Relaxed surfaces of PaOI3 (Pnma)

Miller indices refer to the conventional cell with roughly a = 10.4 Å, b = 4.1 Å, c = 16.2 Å. A slab's termination, or an adsorbate's site, needn't be the most stable one. Unless it was free, the lattice is the bulk crystal's, which may come from another functional.

A (101) slab (24 I, 8 O and 8 Pa atoms), relaxed in r2SCAN+rVV10:
40
Lattice="4.0921 0 0 0 19.2529 0 0 0 32.1922" pbc="T T F"
I 3.069 18.521 7.821
I 1.023 9.406 8.328
I 1.023 2.576 9.317
I 3.069 6.176 9.943
I 3.069 12.644 9.885
Pa 1.023 19.059 10.175
I 1.023 16.201 10.59
Pa 1.023 8.335 11.016
O 3.069 19.249 10.991
O 3.069 9.078 11.403
O 1.023 10.407 11.979
O 1.023 0.247 12.422
Pa 3.069 11.155 12.366
I 3.069 3.3 12.819
Pa 3.069 0.441 13.24
I 1.023 13.304 13.447
I 1.023 6.865 13.517
I 3.069 16.933 14.119
I 3.069 10.075 15.051
I 1.023 0.996 15.588
I 3.069 4.783 16.604
I 1.023 14.957 17.141
I 1.023 8.099 18.073
I 3.069 11.728 18.745
I 3.069 18.167 18.675
Pa 1.023 5.338 18.952
I 1.023 2.479 19.374
O 3.069 5.532 19.771
Pa 1.023 13.877 19.826
O 3.069 14.625 20.213
O 1.023 15.954 20.789
O 1.023 5.783 21.201
Pa 3.069 16.697 21.176
I 3.069 8.831 21.602
Pa 3.069 5.973 22.017
I 1.023 18.856 22.25
I 1.023 12.388 22.307
I 3.069 3.203 22.875
I 3.069 15.626 23.864
I 1.023 6.511 24.371

A (001) slab (12 I, 4 O and 4 Pa atoms), relaxed in r2SCAN+rVV10:
20
Lattice="4.0921 0 0 0 10.5482 0 0 0 30.2742" pbc="T T F"
I 1.023 9.934 7.742
I 3.069 2.742 9.093
I 3.069 6.835 9.69
Pa 1.023 9.106 10.513
O 3.069 9.894 10.813
O 1.023 0.685 11.377
Pa 3.069 1.46 11.689
I 1.023 3.697 12.627
I 1.023 7.863 13.124
I 3.069 0.525 14.427
I 3.069 5.799 15.847
I 1.023 2.589 17.15
I 1.023 8.971 17.648
Pa 3.069 6.734 18.586
O 1.023 5.959 18.897
O 3.069 4.62 19.461
Pa 1.023 3.832 19.761
I 3.069 1.561 20.584
I 3.069 8.016 21.182
I 1.023 4.659 22.532

A (201) slab (36 I, 12 O and 12 Pa atoms), relaxed in r2SCAN+rVV10 with the first 43 atoms held:
60
Lattice="4.0921 0 0 0 33.8955 0 0 0 35.2317" pbc="T T F"
O 1.023 33.805 12.427
I 3.069 19.026 12.762
Pa 1.023 8.233 13.064
I 3.069 30.828 13.137
Pa 3.069 33.719 13.26
I 3.069 12.614 13.551
O 3.069 8.796 13.686
I 3.069 2.67 13.772
O 1.023 9.793 14.74
I 1.023 15.919 14.654
I 1.023 5.975 14.875
Pa 1.023 18.765 15.165
I 1.023 21.657 15.289
Pa 3.069 10.356 15.361
I 1.023 33.459 15.664
O 3.069 18.679 15.999
I 1.023 28.815 15.981
I 3.069 25.191 16.293
I 1.023 11.987 17.145
O 1.023 18.499 17.439
I 3.069 8.363 17.457
I 3.069 3.719 17.774
I 3.069 15.521 18.149
Pa 1.023 26.822 18.077
Pa 3.069 18.413 18.273
I 3.069 31.203 18.563
O 3.069 27.385 18.698
I 3.069 21.259 18.784
I 1.023 0.612 19.666
O 1.023 28.382 19.752
I 1.023 24.564 19.887
Pa 1.023 3.459 20.178
I 1.023 6.35 20.301
Pa 3.069 28.945 20.374
I 1.023 18.152 20.676
O 3.069 3.373 21.011
I 1.023 13.509 20.993
I 3.069 9.885 21.305
I 1.023 30.576 22.157
O 1.023 3.192 22.451
I 3.069 26.952 22.469
Pa 1.023 11.516 23.089
I 3.069 0.215 23.161
I 3.069 0.453 7.752
I 1.023 31.236 9.594
Pa 1.023 0.179 10.152
I 1.023 3.076 10.238
I 1.023 10.17 10.916
O 3.069 0.094 10.982
I 3.069 6.554 11.329
Pa 3.069 3.106 23.283
I 3.069 15.932 23.595
O 3.069 12.085 23.711
I 3.069 5.95 23.807
O 1.023 13.086 24.763
I 1.023 9.267 24.904
Pa 3.069 13.649 25.38
I 1.023 2.839 25.684
I 1.023 15.291 27.152
I 3.069 11.694 27.513

A (100) slab (12 I, 4 O and 4 Pa atoms), relaxed in r2SCAN+rVV10:
20
Lattice="4.0921 0 0 0 16.1062 0 0 0 28.023" pbc="T T F"
I 3.069 1.665 7.689
I 1.023 14.24 8.473
Pa 1.023 0.661 9.883
O 3.069 0.317 10.645
I 1.023 3.389 10.869
I 3.069 12.737 11.706
O 1.023 15.794 11.953
Pa 3.069 15.443 12.72
I 3.069 6.361 13.119
I 1.023 9.924 13.911
I 3.069 1.871 14.112
I 1.023 14.414 14.904
Pa 1.023 7.39 15.303
O 3.069 7.741 16.07
I 1.023 4.684 16.317
I 3.069 11.442 17.154
O 1.023 8.371 17.378
Pa 3.069 8.714 18.14
I 3.069 6.187 19.55
I 1.023 9.718 20.334

A (102) slab (24 I, 8 O and 8 Pa atoms), relaxed in r2SCAN+rVV10 with the first 22 atoms held:
40
Lattice="4.0921 0 0 0 26.5418 0 0 0 31.8105" pbc="T T F"
I 3.069 19.823 12.033
Pa 3.069 0.735 12.638
I 3.069 13.583 13.567
Pa 1.023 15.938 14.113
I 3.069 6.502 14.151
I 3.069 24.824 14.174
O 3.069 16.753 14.306
O 1.023 18.172 14.61
I 1.023 10.102 14.742
I 1.023 1.882 14.766
Pa 3.069 18.988 14.804
I 1.023 21.343 15.349
Pa 1.023 7.649 16.279
I 1.023 15.102 16.884
O 3.069 8.051 17.014
I 1.023 5.014 17.47
I 3.069 18.533 17.66
I 1.023 24.777 17.658
I 3.069 11.754 17.848
O 1.023 8.718 18.303
I 3.069 1.666 18.433
Pa 3.069 9.119 19.039
I 3.069 24.665 7.75
I 1.023 1.715 8.296
Pa 1.023 25.827 9.865
O 3.069 26.235 10.601
I 1.023 23.191 11.055
I 1.023 16.347 11.249
I 3.069 3.381 11.464
O 1.023 0.333 11.903
I 3.069 21.974 19.903
Pa 1.023 24.31 20.512
I 3.069 6.688 20.617
O 3.069 25.128 20.713
O 1.023 0.004 21.015
Pa 3.069 0.821 21.203
I 1.023 10.277 21.158
I 1.023 3.187 21.69
I 1.023 23.42 23.262
I 3.069 0.417 24.065
